Relaxed structures from a DFT study of these cases:
- Al in place of one Cu atom 1.0 Å below the Al-terminated θ-CuAl2(001) surface
- Al in place of one Cu atom 3.5 Å below the Al-terminated θ-CuAl2(001) surface

They can include metastable forms, forms that only their symmetry keeps from distorting, and reference structures, such as a clean host or a free molecule. Many lattices were held, and may come from another functional. Learned potentials proposed many of the starting structures, and made any amorphous part.

A slab (49 Al and 19 Cu atoms), relaxed in rev-vdW-DF2 with the first 24 atoms held:
68
Lattice="8.5418 0 0 0 8.5418 0 0 0 25.7" pbc="T T F"
Al 2.135 0.783 5.5
Al 5.054 2.135 5.5
Al 7.758 2.135 5.5
Al 2.135 3.488 5.5
Al 6.406 5.054 5.5
Al 0.783 6.406 5.5
Al 3.488 6.406 5.5
Al 6.406 7.758 5.5
Cu 0 0 6.717
Cu 4.271 0 6.717
Cu 0 4.271 6.717
Cu 4.271 4.271 6.717
Al 6.406 0.783 7.934
Al 0.783 2.135 7.934
Al 3.488 2.135 7.934
Al 6.406 3.488 7.934
Al 2.135 5.054 7.934
Al 5.054 6.406 7.934
Al 7.758 6.406 7.934
Al 2.135 7.758 7.934
Cu 0 0 9.15
Cu 4.271 0 9.15
Cu 0 4.271 9.15
Cu 4.271 4.271 9.15
Al 2.13 0.786 10.353
Al 5.059 2.141 10.35
Al 7.78 2.147 10.38
Al 2.123 3.508 10.378
Al 6.42 5.035 10.377
Al 0.765 6.394 10.378
Al 3.487 6.401 10.352
Al 6.413 7.756 10.353
Cu 4.273 0 11.54
Cu 0.001 -0.001 11.558
Cu 0.002 4.27 11.626
Cu 4.272 4.27 11.554
Al 6.417 0.812 12.711
Al 3.46 2.142 12.707
Al 5.084 6.397 12.708
Al 2.128 7.731 12.709
Al 0.758 2.149 12.787
Al 6.425 3.511 12.784
Al 2.122 5.03 12.785
Al 7.787 6.39 12.787
Cu 4.273 8.54 13.915
Cu 4.274 4.27 13.962
Cu 0.002 8.539 13.972
Cu 0.004 4.268 14.178
Al 2.146 0.784 15.091
Al 5.063 2.129 15.089
Al 3.486 6.411 15.091
Al 6.401 7.752 15.091
Al 7.753 2.08 15.214
Al 2.193 3.469 15.205
Al 6.357 5.065 15.207
Al 0.798 6.455 15.213
Cu 4.277 8.539 16.347
Cu 4.274 4.269 16.455
Cu 0.003 8.537 16.472
Al 0.005 4.263 16.805
Al 6.362 0.67 17.48
Al 1.03 1.941 17.507
Al 3.636 2.086 17.495
Al 6.22 3.279 17.516
Al 2.326 5.262 17.51
Al 4.915 6.449 17.497
Al 7.519 6.586 17.502
Al 2.189 7.868 17.481

A slab (49 Al and 19 Cu atoms), relaxed in rev-vdW-DF2 with the first 24 atoms held:
68
Lattice="8.5418 0 0 0 8.5418 0 0 0 25.7" pbc="T T F"
Al 2.135 0.783 5.5
Al 5.054 2.135 5.5
Al 7.758 2.135 5.5
Al 2.135 3.488 5.5
Al 6.406 5.054 5.5
Al 0.783 6.406 5.5
Al 3.488 6.406 5.5
Al 6.406 7.758 5.5
Cu 0 0 6.717
Cu 4.271 0 6.717
Cu 0 4.271 6.717
Cu 4.271 4.271 6.717
Al 6.406 0.783 7.934
Al 0.783 2.135 7.934
Al 3.488 2.135 7.934
Al 6.406 3.488 7.934
Al 2.135 5.054 7.934
Al 5.054 6.406 7.934
Al 7.758 6.406 7.934
Al 2.135 7.758 7.934
Cu 0 0 9.15
Cu 4.271 0 9.15
Cu 0 4.271 9.15
Cu 4.271 4.271 9.15
Al 2.131 0.779 10.366
Al 5.046 2.14 10.356
Al 7.763 2.13 10.367
Al 2.142 3.497 10.357
Al 6.402 5.044 10.357
Al 0.781 6.41 10.366
Al 3.499 6.399 10.357
Al 6.412 7.762 10.365
Cu 0.001 4.27 11.562
Cu 4.273 4.269 11.574
Cu 0.002 8.54 11.622
Cu 4.273 8.54 11.56
Al 6.335 0.829 12.717
Al 0.836 2.207 12.716
Al 7.711 6.332 12.718
Al 2.212 7.707 12.715
Al 3.515 2.136 12.767
Al 6.406 3.508 12.766
Al 2.141 5.028 12.767
Al 5.031 6.401 12.766
Cu 0.003 4.269 14.015
Cu 4.274 4.268 14.022
Al 0.004 8.539 14.034
Cu 4.274 8.539 14.011
Al 2.238 0.821 15.249
Al 5.044 2.133 15.21
Al 2.14 3.498 15.214
Al 6.408 5.036 15.216
Al 3.506 6.401 15.211
Al 6.312 7.714 15.246
Al 7.723 2.231 15.251
Al 0.828 6.305 15.251
Cu 4.275 4.266 16.54
Cu 0.006 8.538 16.496
Cu 0.004 4.268 16.567
Cu 4.275 8.537 16.561
Al 6.422 0.821 17.497
Al 0.836 2.122 17.497
Al 3.479 2.143 17.536
Al 6.397 3.46 17.533
Al 2.154 5.068 17.535
Al 5.073 6.389 17.534
Al 7.715 6.416 17.499
Al 2.13 7.708 17.497
